Relaxed structures: ZrO

In ZrO, one Zr atom in 18 (3-fold site) was replaced by Li, Co or Re. All runs used one cell of 36 atoms, in which the atoms and the lattice relaxed.

ZrO (P-62m), relaxed in HSEsol:
{"group": "P-62m", "cell": {"a": 5.226, "c": 3.152}, "sites": [["O", "3f", 0, 0.5934, 0], ["Zr", "1a", 0, 0, 0], ["Zr", "2d", "1/3", "2/3", 0.5]]}

Li substituting for Zr (3-fold site) in ZrO (P-62m), 1 in 18, relaxed in r2SCAN:
{"group": "R3m", "cell": {"a": 9.177, "c": 18.958}, "sites": [["Li", "3a", 0, 0, 0.0001], ["O", "9b", 0.061, 0.5305, 0.6666], ["O", "9b", 0.0626, 0.5313, 0.3333], ["O", "9b", 0.0632, 0.5316, 0], ["O", "9b", 0.0638, 0.5319, 0.1658], ["O", "9b", 0.0655, 0.5328, 0.5009], ["O", "9b", 0.0656, 0.5328, 0.8337], ["Zr", "3a", 0, 0, 0.1695], ["Zr", "3a", 0, 0, 0.3333], ["Zr", "3a", 0, 0, 0.5002], ["Zr", "3a", 0, 0, 0.6664], ["Zr", "3a", 0, 0, 0.8294], ["Zr", "18c", 0.0001, 0.3347, 0.7495], ["Zr", "18c", 0.0002, 0.3346, 0.5839]]}

Li substituting for Zr (3-fold site) in ZrO (P-62m), 1 in 18, relaxed in PBEsol:
{"group": "R3m", "cell": {"a": 9.125, "c": 18.761}, "sites": [["Li", "3a", 0, 0, 0], ["O", "9b", 0.0614, 0.5307, 0.6666], ["O", "9b", 0.0625, 0.5313, 0.3333], ["O", "9b", 0.0631, 0.5316, 0], ["O", "9b", 0.0639, 0.5319, 0.1658], ["O", "9b", 0.0654, 0.5327, 0.5007], ["O", "9b", 0.0654, 0.5327, 0.8336], ["Zr", "3a", 0, 0, 0.1692], ["Zr", "3a", 0, 0, 0.3333], ["Zr", "3a", 0, 0, 0.5002], ["Zr", "3a", 0, 0, 0.6664], ["Zr", "3a", 0, 0, 0.8298], ["Zr", "18c", 0, 0.3347, 0.7496], ["Zr", "18c", 0.0001, 0.3345, 0.5838]]}

Li substituting for Zr (3-fold site) in ZrO (P-62m), 1 in 18, relaxed in r2SCAN+rVV10:
{"group": "R3m", "cell": {"a": 9.152, "c": 18.928}, "sites": [["Li", "3a", 0, 0, 0.0001], ["O", "9b", 0.0612, 0.5306, 0.6666], ["O", "9b", 0.0623, 0.5312, 0.3333], ["O", "9b", 0.0628, 0.5314, 0], ["O", "9b", 0.0635, 0.5317, 0.1657], ["O", "9b", 0.065, 0.5325, 0.5008], ["O", "9b", 0.0651, 0.5325, 0.8337], ["Zr", "3a", 0, 0, 0.1694], ["Zr", "3a", 0, 0, 0.3333], ["Zr", "3a", 0, 0, 0.5002], ["Zr", "3a", 0, 0, 0.6664], ["Zr", "3a", 0, 0, 0.8295], ["Zr", "18c", 0.0002, 0.3347, 0.7495], ["Zr", "18c", 0.0003, 0.3347, 0.5839]]}

Li substituting for Zr (3-fold site) in ZrO (P-62m), 1 in 18, relaxed in HSE06:
{"group": "R3m", "cell": {"a": 9.141, "c": 18.853}, "sites": [["Li", "3a", 0, 0, 0.0001], ["O", "9b", 0.06, 0.53, 0.6667], ["O", "9b", 0.0624, 0.5312, 0.3332], ["O", "9b", 0.0633, 0.5317, 0.9999], ["O", "9b", 0.0637, 0.5319, 0.1658], ["O", "9b", 0.0657, 0.5329, 0.5007], ["O", "9b", 0.0659, 0.5329, 0.8338], ["Zr", "3a", 0, 0, 0.1696], ["Zr", "3a", 0, 0, 0.3333], ["Zr", "3a", 0, 0, 0.5002], ["Zr", "3a", 0, 0, 0.6662], ["Zr", "3a", 0, 0, 0.8292], ["Zr", "18c", 0.0013, 0.3337, 0.0828], ["Zr", "18c", 0.0013, 0.3334, 0.9173]]}

Li substituting for Zr (3-fold site) in ZrO (P-62m), 1 in 18, relaxed in HSEsol:
{"group": "R3m", "cell": {"a": 9.081, "c": 18.706}, "sites": [["Li", "3a", 0, 0, 0.0001], ["O", "9b", 0.0596, 0.5298, 0.6666], ["O", "9b", 0.0622, 0.5311, 0.3333], ["O", "9b", 0.0629, 0.5315, 0.9999], ["O", "9b", 0.0633, 0.5317, 0.1658], ["O", "9b", 0.0653, 0.5326, 0.5007], ["O", "9b", 0.0655, 0.5327, 0.8338], ["Zr", "3a", 0, 0, 0.1695], ["Zr", "3a", 0, 0, 0.3334], ["Zr", "3a", 0, 0, 0.5002], ["Zr", "3a", 0, 0, 0.6663], ["Zr", "3a", 0, 0, 0.8294], ["Zr", "18c", 0.0012, 0.3334, 0.9173], ["Zr", "18c", 0.0013, 0.3336, 0.0828]]}

Co substituting for Zr (3-fold site) in ZrO (P-62m), 1 in 18, relaxed in r2SCAN:
{"group": "R3m", "cell": {"a": 9.128, "c": 19.076}, "sites": [["Co", "3a", 0, 0, 0.9564], ["O", "9b", 0.0608, 0.5304, 0.1688], ["O", "9b", 0.0626, 0.5313, 0.3337], ["O", "9b", 0.0627, 0.5313, 0.9979], ["O", "9b", 0.063, 0.5315, 0.4997], ["O", "9b", 0.0642, 0.5321, 0.8351], ["O", "9b", 0.0677, 0.5338, 0.6673], ["Zr", "3a", 0, 0, 0.1682], ["Zr", "3a", 0, 0, 0.3331], ["Zr", "3a", 0, 0, 0.5014], ["Zr", "3a", 0, 0, 0.6663], ["Zr", "3a", 0, 0, 0.8292], ["Zr", "18c", 0.0001, 0.333, 0.4168], ["Zr", "18c", 0.0022, 0.3304, 0.9183]]}

Co substituting for Zr (3-fold site) in ZrO (P-62m), 1 in 18, relaxed in PBEsol:
{"group": "R3m", "cell": {"a": 9.071, "c": 18.901}, "sites": [["Co", "3a", 0, 0, 0.9553], ["O", "9b", 0.0606, 0.5303, 0.1679], ["O", "9b", 0.0621, 0.531, 0.9973], ["O", "9b", 0.0623, 0.5311, 0.4986], ["O", "9b", 0.0623, 0.5312, 0.3333], ["O", "9b", 0.0638, 0.5319, 0.8344], ["O", "9b", 0.0669, 0.5335, 0.6671], ["Zr", "3a", 0, 0, 0.1677], ["Zr", "3a", 0, 0, 0.3324], ["Zr", "3a", 0, 0, 0.5008], ["Zr", "3a", 0, 0, 0.6656], ["Zr", "3a", 0, 0, 0.8284], ["Zr", "18c", 0.0002, 0.3324, 0.4161], ["Zr", "18c", 0.0021, 0.3301, 0.9176]]}

Co substituting for Zr (3-fold site) in ZrO (P-62m), 1 in 18, relaxed in r2SCAN+rVV10:
{"group": "R3m", "cell": {"a": 9.101, "c": 19.043}, "sites": [["Co", "3a", 0, 0, 0.9566], ["O", "9b", 0.0603, 0.5302, 0.1687], ["O", "9b", 0.0622, 0.5311, 0.9979], ["O", "9b", 0.0623, 0.5311, 0.3337], ["O", "9b", 0.0626, 0.5313, 0.4997], ["O", "9b", 0.0637, 0.5318, 0.8351], ["O", "9b", 0.0685, 0.5342, 0.6674], ["Zr", "3a", 0, 0, 0.1682], ["Zr", "3a", 0, 0, 0.3331], ["Zr", "3a", 0, 0, 0.5014], ["Zr", "3a", 0, 0, 0.6663], ["Zr", "3a", 0, 0, 0.8292], ["Zr", "18c", 0.0003, 0.3336, 0.0834], ["Zr", "18c", 0.0021, 0.3303, 0.9183]]}

Co substituting for Zr (3-fold site) in ZrO (P-62m), 1 in 18, relaxed in HSE06:
{"group": "R3m", "cell": {"a": 9.094, "c": 18.954}, "sites": [["Co", "3a", 0, 0, 0.9584], ["O", "9b", 0.0611, 0.5306, 0.1688], ["O", "9b", 0.0626, 0.5313, 0.3335], ["O", "9b", 0.0628, 0.5314, 0.9979], ["O", "9b", 0.0636, 0.5318, 0.5], ["O", "9b", 0.0645, 0.5322, 0.835], ["O", "9b", 0.0677, 0.5338, 0.6671], ["Zr", "3a", 0, 0, 0.1677], ["Zr", "3a", 0, 0, 0.3331], ["Zr", "3a", 0, 0, 0.5012], ["Zr", "3a", 0, 0, 0.6663], ["Zr", "3a", 0, 0, 0.8293], ["Zr", "18c", 0.0001, 0.3335, 0.0835], ["Zr", "18c", 0.002, 0.3306, 0.9182]]}

Co substituting for Zr (3-fold site) in ZrO (P-62m), 1 in 18, relaxed in HSEsol:
{"group": "R3m", "cell": {"a": 9.029, "c": 18.813}, "sites": [["Co", "3a", 0, 0, 0.9577], ["O", "9b", 0.0607, 0.5303, 0.1679], ["O", "9b", 0.0623, 0.5311, 0.9973], ["O", "9b", 0.0623, 0.5312, 0.3329], ["O", "9b", 0.063, 0.5315, 0.4992], ["O", "9b", 0.064, 0.532, 0.8342], ["O", "9b", 0.0689, 0.5345, 0.6665], ["Zr", "3a", 0, 0, 0.167], ["Zr", "3a", 0, 0, 0.3323], ["Zr", "3a", 0, 0, 0.5005], ["Zr", "3a", 0, 0, 0.6655], ["Zr", "3a", 0, 0, 0.8287], ["Zr", "18c", 0, 0.3332, 0.4161], ["Zr", "18c", 0.0017, 0.3303, 0.9174]]}

Re substituting for Zr (3-fold site) in ZrO (P-62m), 1 in 18, relaxed in r2SCAN (doubtful):
{"group": "R3m", "cell": {"a": 9.154, "c": 19.047}, "sites": [["O", "9b", 0.0607, 0.5303, 0.8349], ["O", "9b", 0.0615, 0.5307, 0.5], ["O", "9b", 0.062, 0.531, 0.6647], ["O", "9b", 0.0626, 0.5313, 0.0007], ["O", "9b", 0.063, 0.5315, 0.1638], ["O", "9b", 0.0651, 0.5325, 0.3312], ["Re", "3a", 0, 0, 0.0319], ["Zr", "3a", 0, 0, 0.1673], ["Zr", "3a", 0, 0, 0.3331], ["Zr", "3a", 0, 0, 0.4991], ["Zr", "3a", 0, 0, 0.6655], ["Zr", "3a", 0, 0, 0.8322], ["Zr", "18c", 0.0003, 0.3344, 0.2493], ["Zr", "18c", 0.0015, 0.3299, 0.0815]]}

Re substituting for Zr (3-fold site) in ZrO (P-62m), 1 in 18, relaxed in PBEsol:
{"group": "R3m", "cell": {"a": 9.097, "c": 18.873}, "sites": [["O", "9b", 0.0602, 0.5301, 0.8351], ["O", "9b", 0.0615, 0.5307, 0.4998], ["O", "9b", 0.0622, 0.5311, 0.0006], ["O", "9b", 0.0623, 0.5311, 0.6645], ["O", "9b", 0.0626, 0.5313, 0.1639], ["O", "9b", 0.0649, 0.5325, 0.3313], ["Re", "3a", 0, 0, 0.0323], ["Zr", "3a", 0, 0, 0.1677], ["Zr", "3a", 0, 0, 0.3332], ["Zr", "3a", 0, 0, 0.4991], ["Zr", "3a", 0, 0, 0.6656], ["Zr", "3a", 0, 0, 0.832], ["Zr", "18c", 0.0001, 0.3343, 0.2493], ["Zr", "18c", 0.0014, 0.3294, 0.0815]]}

Re substituting for Zr (3-fold site) in ZrO (P-62m), 1 in 18, relaxed in r2SCAN+rVV10:
{"group": "R3m", "cell": {"a": 9.129, "c": 19.012}, "sites": [["O", "9b", 0.0604, 0.5302, 0.8348], ["O", "9b", 0.0611, 0.5305, 0.5], ["O", "9b", 0.0615, 0.5307, 0.6647], ["O", "9b", 0.0621, 0.5311, 0.0006], ["O", "9b", 0.0626, 0.5313, 0.1639], ["O", "9b", 0.0647, 0.5324, 0.3313], ["Re", "3a", 0, 0, 0.0315], ["Zr", "3a", 0, 0, 0.1674], ["Zr", "3a", 0, 0, 0.333], ["Zr", "3a", 0, 0, 0.4991], ["Zr", "3a", 0, 0, 0.6656], ["Zr", "3a", 0, 0, 0.8323], ["Zr", "18c", 0.0002, 0.3343, 0.2493], ["Zr", "18c", 0.0015, 0.33, 0.0815]]}

Re substituting for Zr (3-fold site) in ZrO (P-62m), 1 in 18, relaxed in HSE06:
{"group": "R3m", "cell": {"a": 9.111, "c": 18.94}, "sites": [["O", "9b", 0.0611, 0.5305, 0.5], ["O", "9b", 0.0614, 0.5307, 0.8343], ["O", "9b", 0.0621, 0.531, 0.6654], ["O", "9b", 0.0626, 0.5313, 0.0007], ["O", "9b", 0.0627, 0.5314, 0.1642], ["O", "9b", 0.065, 0.5325, 0.3312], ["Re", "3a", 0, 0, 0.0285], ["Zr", "3a", 0, 0, 0.1672], ["Zr", "3a", 0, 0, 0.3331], ["Zr", "3a", 0, 0, 0.4992], ["Zr", "3a", 0, 0, 0.6658], ["Zr", "3a", 0, 0, 0.8323], ["Zr", "18c", 0.0001, 0.334, 0.2494], ["Zr", "18c", 0.0015, 0.3306, 0.0816]]}

Re substituting for Zr (3-fold site) in ZrO (P-62m), 1 in 18, relaxed in HSEsol:
{"group": "R3m", "cell": {"a": 9.049, "c": 18.801}, "sites": [["O", "9b", 0.0607, 0.5303, 0.5], ["O", "9b", 0.061, 0.5305, 0.8343], ["O", "9b", 0.062, 0.531, 0.6654], ["O", "9b", 0.0621, 0.5311, 0.0006], ["O", "9b", 0.0623, 0.5311, 0.1642], ["O", "9b", 0.0647, 0.5323, 0.3313], ["Re", "3a", 0, 0, 0.0283], ["Zr", "3a", 0, 0, 0.1673], ["Zr", "3a", 0, 0, 0.3331], ["Zr", "3a", 0, 0, 0.4992], ["Zr", "3a", 0, 0, 0.6658], ["Zr", "3a", 0, 0, 0.8325], ["Zr", "18c", 0.0007, 0.3334, 0.5827], ["Zr", "18c", 0.0013, 0.3306, 0.0817]]}
